Relaxed surfaces of Zn3Ta2O8 (C2/c)

Miller indices refer to the conventional cell with roughly a = 8.9 Å, b = 8.4 Å, c = 9.5 Å, beta = 116.1°. A slab's termination, or an adsorbate's site, needn't be the most stable one. Unless it was free, the lattice is the bulk crystal's, which may come from another functional.

A (110) slab with OH added as an adsorbate (1 H, 33 O, 8 Ta and 12 Zn atoms, net moment 1 μB), relaxed in r2SCAN with the first 26 atoms held:
54
Lattice="6.1099 0 0 3.033 9.0086 0 0 0 25.6145" pbc="T T F"
O 5.313 2.725 6.246
O 2.026 2.269 6.312
Zn 4.832 7.952 6.887
O 6.578 8.539 6.858
O 0.27 0.001 6.971
Zn 3.654 2.756 7.057
Ta 6.628 1.981 7.286
O 4.819 6.124 7.537
Zn 6.549 5.372 7.698
O 8.119 6.417 7.793
Ta 7.825 8.415 8.205
O 6.708 3.655 8.418
O 3.351 3.895 8.619
O 5.002 1.297 8.705
Ta 3.576 5.809 9.023
O 1.677 1.53 9.062
O 3.343 7.756 9.409
O 6.597 8.023 9.652
Ta 1.869 3.246 10.004
Zn 4.842 8.848 10.013
O 2.039 5.245 10.295
O 4.878 5.7 10.406
Zn 4.983 1.984 10.498
Zn 6.752 6.485 10.81
O 3.226 2.584 11.142
O 6.488 3.049 11.173
O 1.717 0.129 11.972
O 4.977 0.613 12.001
Zn 4.439 5.756 12.315
Zn 3.226 1.193 12.642
O 6.281 6.528 12.658
O 3.03 6.982 12.796
Zn 6.27 3.356 13.09
Ta 3.26 8.923 13.129
O 4.524 4.172 13.454
O 1.701 4.463 13.588
O 6.483 1.678 14.043
Ta 7.542 6.467 14.074
O 3.117 1.916 14.458
O 7.741 8.361 14.451
Ta 3.168 3.852 14.779
O 4.327 8.522 14.844
O 2.975 5.794 15.288
O 6.291 6.103 15.417
Zn 4.527 6.864 15.834
Ta 1.325 1.292 15.87
Zn 4.298 0.547 15.957
O 1.551 3.29 16.074
O 4.429 3.646 16.273
Zn 6.179 4.436 16.468
O 5.91 1.015 16.815
O 2.685 0.592 16.896
O 4.927 5.667 17.489
H 4.194 5.241 17.951

A (110) slab with OH added as an adsorbate (1 H, 33 O, 8 Ta and 12 Zn atoms, net moment 1 μB), relaxed in r2SCAN with the first 26 atoms held:
54
Lattice="6.1099 0 0 3.033 9.0086 0 0 0 25.6145" pbc="T T F"
O 5.313 2.725 6.246
O 2.026 2.269 6.312
Zn 4.832 7.952 6.887
O 6.578 8.539 6.858
O 0.27 0.001 6.971
Zn 3.654 2.756 7.057
Ta 6.628 1.981 7.286
O 4.819 6.124 7.537
Zn 6.549 5.372 7.698
O 8.119 6.417 7.793
Ta 7.825 8.415 8.205
O 6.708 3.655 8.418
O 3.351 3.895 8.619
O 5.002 1.297 8.705
Ta 3.576 5.809 9.023
O 1.677 1.53 9.062
O 3.343 7.756 9.409
O 6.597 8.023 9.652
Ta 1.869 3.246 10.004
Zn 4.842 8.848 10.013
O 2.039 5.245 10.295
O 4.878 5.7 10.406
Zn 4.983 1.984 10.498
Zn 6.752 6.485 10.81
O 3.226 2.584 11.142
O 6.488 3.049 11.173
O 1.68 0.109 11.942
O 4.936 0.567 11.967
Zn 4.451 5.699 12.295
Zn 3.18 1.182 12.606
O 6.327 6.484 12.713
O 3.056 6.926 12.822
Zn 6.393 3.327 13.118
Ta 3.213 8.914 13.103
O 4.629 4.147 13.425
O 1.79 4.429 13.663
O 6.494 1.62 14.046
Ta 7.616 6.342 14.102
O 3.158 1.878 14.397
O 7.87 8.27 14.509
O 4.508 8.506 14.699
Ta 3.427 3.777 14.882
O 3.096 5.745 15.324
Zn 4.669 6.78 15.397
O 6.392 6.029 15.58
Ta 1.554 1.166 15.8
Zn 4.55 0.419 16.055
O 1.791 3.163 16.074
O 4.687 3.628 16.196
Zn 6.392 4.309 16.561
O 6.173 0.921 16.823
O 2.886 0.481 16.864
O 7.412 4.247 18.194
H 1.352 3.34 18.533

A (110) slab (32 O, 8 Ta and 12 Zn atoms), relaxed in HSE06+D4 with the first 26 atoms held:
52
Lattice="6.1099 0 0 3.033 9.0086 0 0 0 25.6145" pbc="T T F"
O 5.313 2.725 6.246
O 2.026 2.269 6.312
Zn 4.832 7.952 6.887
O 6.578 8.539 6.858
O 0.27 0.001 6.971
Zn 3.654 2.756 7.057
Ta 6.628 1.981 7.286
O 4.819 6.124 7.537
Zn 6.549 5.372 7.698
O 8.119 6.417 7.793
Ta 7.825 8.415 8.205
O 6.708 3.655 8.418
O 3.351 3.895 8.619
O 5.002 1.297 8.705
Ta 3.576 5.809 9.023
O 1.677 1.53 9.062
O 3.343 7.756 9.409
O 6.597 8.023 9.652
Ta 1.869 3.246 10.004
Zn 4.842 8.848 10.013
O 2.039 5.245 10.295
O 4.878 5.7 10.406
Zn 4.983 1.984 10.498
Zn 6.752 6.485 10.81
O 3.226 2.584 11.142
O 6.488 3.049 11.173
O 1.679 0.115 11.94
O 4.952 0.58 11.973
Zn 4.45 5.7 12.3
Zn 3.191 1.176 12.611
O 6.332 6.481 12.708
O 3.052 6.942 12.812
Zn 6.362 3.336 13.097
Ta 3.227 8.934 13.107
O 4.605 4.159 13.453
O 1.755 4.436 13.694
O 6.498 1.639 14.039
Ta 7.634 6.375 14.078
O 3.158 1.892 14.394
O 7.863 8.283 14.483
O 4.498 8.534 14.682
Ta 3.375 3.776 14.891
O 3.088 5.768 15.301
Zn 4.658 6.82 15.41
O 6.393 6.067 15.56
Ta 1.555 1.203 15.8
Zn 4.536 0.41 16.055
O 1.79 3.179 16.117
O 4.623 3.657 16.227
Zn 6.374 4.244 16.231
O 2.863 0.453 16.835
O 6.165 0.918 16.781

A (110) slab with OH added as an adsorbate (1 H, 33 O, 8 Ta and 12 Zn atoms, net moment 1 μB), relaxed in HSE06+D4 with the first 26 atoms held:
54
Lattice="6.1099 0 0 3.033 9.0086 0 0 0 25.6145" pbc="T T F"
O 5.313 2.725 6.246
O 2.026 2.269 6.312
Zn 4.832 7.952 6.887
O 6.578 8.539 6.858
O 0.27 0.001 6.971
Zn 3.654 2.756 7.057
Ta 6.628 1.981 7.286
O 4.819 6.124 7.537
Zn 6.549 5.372 7.698
O 8.119 6.417 7.793
Ta 7.825 8.415 8.205
O 6.708 3.655 8.418
O 3.351 3.895 8.619
O 5.002 1.297 8.705
Ta 3.576 5.809 9.023
O 1.677 1.53 9.062
O 3.343 7.756 9.409
O 6.597 8.023 9.652
Ta 1.869 3.246 10.004
Zn 4.842 8.848 10.013
O 2.039 5.245 10.295
O 4.878 5.7 10.406
Zn 4.983 1.984 10.498
Zn 6.752 6.485 10.81
O 3.226 2.584 11.142
O 6.488 3.049 11.173
O 1.706 0.128 11.972
O 4.977 0.616 12.003
Zn 4.436 5.774 12.313
Zn 3.221 1.188 12.634
O 6.279 6.538 12.655
O 3.02 6.996 12.79
Zn 6.256 3.357 13.083
Ta 3.255 8.929 13.126
O 4.514 4.181 13.448
O 1.693 4.476 13.569
O 6.481 1.68 14.031
Ta 7.539 6.48 14.061
O 3.107 1.945 14.441
O 7.744 8.365 14.44
Ta 3.14 3.868 14.742
O 4.321 8.534 14.831
O 2.961 5.796 15.262
O 6.294 6.122 15.398
Ta 1.343 1.303 15.841
Zn 4.519 6.868 15.83
Zn 4.323 0.527 15.971
O 1.558 3.3 16.046
O 4.42 3.682 16.271
Zn 6.201 4.461 16.47
O 5.935 1.041 16.793
O 2.692 0.6 16.868
O 4.906 5.672 17.457
H 4.205 5.28 17.984
